Relaxed structures from a DFT study of gaseous SeF2; name: selenium difluoride

They can include metastable forms and fragments. An ion may have rearranged or come apart. Learned potentials proposed many of the starting structures.

The neutral form of SeF2 (2 F and 1 Se atoms, singlet), relaxed in ωB97X-D3(BJ):
3
pbc="F F F"
Se 0.707 -0.271 0.142
F -0.611 -0.91 -0.782
F -0.096 1.181 0.64

The cation of SeF2 (2 F and 1 Se atoms, charge +1, doublet), relaxed in ωB97X-D3(BJ):
3
pbc="F F F"
Se 0.657 -0.263 0.139
F -0.589 -0.882 -0.761
F -0.069 1.145 0.622

The anion of SeF2 (2 F and 1 Se atoms, charge -1, doublet), relaxed in ωB97X-D3(BJ):
3
pbc="F F F"
Se -0.001 -0.002 0.003
F -0.373 -1.562 -1.108
F 0.374 1.564 1.105
